Relaxed structures: F-43m CdSe(110) on P213 FeSi(110)

1 cell of CdSe(110) on 1 of FeSi(110), with [1-10] along [001]; the film is strained by +1.8% and +1.8% in the plane and −1.7% along its normal. The learned potential PET-MAD placed the film on the substrate, for up to three pairs of terminations. DFT then relaxed up to 6 Å on each side of the interface, with the rest of the substrate held and the rest of the film rigid, and the same atoms of each slab alone.

The interface (11 Cd, 32 Fe, 11 Se and 32 Si atoms), relaxed in r2SCAN+rVV10:
86
Lattice="4.3987 0 0 0 6.2207 0 0 0 60.48" pbc="T T F"
Si 2.655 6.091 6.749
Si 1.746 3.683 7.344
Fe 0.466 5.555 7.324
Fe 3.926 3.19 7.975
Fe 1.729 1.525 8.134
Si 3.979 1.023 8.66
Fe 2.7 5.338 8.883
Si 0.408 4.687 9.411
Si 2.605 3.083 9.783
Fe 0.481 2.402 10.35
Si 1.801 0.586 10.356
Fe 3.907 0.006 11.066
Fe 1.708 4.657 11.232
Fe 2.692 2.252 11.908
Si 3.994 4.094 11.912
Si 0.401 1.555 12.472
Si 2.601 0 12.892
Si 1.798 3.678 13.46
Fe 0.497 5.518 13.46
Fe 3.902 3.11 14.162
Fe 1.703 1.555 14.313
Si 3.997 0.988 15.015
Fe 2.696 5.368 15.015
Si 0.401 4.665 15.583
Si 2.601 3.11 16.003
Si 1.798 0.568 16.57
Fe 0.497 2.408 16.57
Fe 3.902 0 17.273
Fe 1.703 4.665 17.423
Fe 2.696 2.257 18.125
Si 3.997 4.098 18.125
Si 0.401 1.555 18.693
Si 2.601 0 19.113
Si 1.798 3.678 19.68
Fe 0.497 5.518 19.68
Fe 3.902 3.11 20.383
Fe 1.703 1.555 20.533
Si 3.997 0.988 21.236
Fe 2.696 5.368 21.236
Si 0.401 4.665 21.803
Si 2.601 3.11 22.223
Si 1.798 0.568 22.791
Fe 0.497 2.408 22.791
Fe 3.902 0 23.493
Fe 1.703 4.665 23.644
Fe 2.696 2.257 24.346
Si 3.997 4.098 24.346
Si 0.401 1.555 24.914
Si 2.601 0 25.334
Si 1.798 3.675 25.899
Fe 0.497 5.518 25.896
Fe 3.905 3.112 26.596
Fe 1.704 1.55 26.753
Si 4.001 0.971 27.456
Fe 2.683 5.361 27.454
Si 0.411 4.697 28.019
Si 2.599 3.094 28.413
Fe 0.496 2.429 28.966
Si 1.8 0.55 29.069
Fe 3.924 0.024 29.704
Fe 1.739 4.611 29.862
Si 4.029 4.126 30.428
Fe 2.686 2.324 30.598
Si 0.441 1.596 31.036
Cd 2.726 0.105 32.087
Se 1.727 3.81 32.258
Cd 0.794 2.48 34.511
Se 3.016 0.993 34.583
Se 0.806 4.094 36.604
Cd 3.006 5.575 36.643
Se 3.006 0.982 38.737
Cd 0.807 2.496 38.738
Se 0.807 4.092 40.861
Cd 3.006 5.606 40.862
Se 3.006 0.982 42.985
Cd 0.807 2.496 42.986
Se 0.807 4.092 45.109
Cd 3.006 5.606 45.11
Se 3.006 0.982 47.233
Cd 0.807 2.496 47.234
Cd 3.01 5.57 49.305
Se 0.81 4.053 49.385
Se 3.012 0.958 51.439
Cd 0.815 2.472 51.578
Cd 3.014 5.128 53.048
Se 0.815 3.938 53.753

The strained slab of F-43m CdSe(110) alone (11 Cd and 11 Se atoms), relaxed in r2SCAN+rVV10:
22
Lattice="4.3987 0 0 0 6.2207 0 0 0 34.56" pbc="T T F"
Se 0.816 3.913 6.516
Cd 3.015 5.1 7.22
Cd 0.817 2.442 8.688
Se 3.014 0.931 8.828
Se 0.812 4.027 10.877
Cd 3.013 5.542 10.959
Se 3.012 0.957 13.029
Cd 0.813 2.471 13.03
Se 0.813 4.067 15.153
Cd 3.012 5.582 15.153
Se 3.012 0.957 17.277
Cd 0.813 2.471 17.277
Se 0.813 4.067 19.401
Cd 3.012 5.582 19.401
Se 3.012 0.957 21.525
Cd 0.813 2.471 21.526
Cd 3.016 5.545 23.597
Se 0.816 4.028 23.676
Se 3.018 0.934 25.731
Cd 0.821 2.447 25.869
Cd 3.019 5.103 27.34
Se 0.82 3.914 28.044
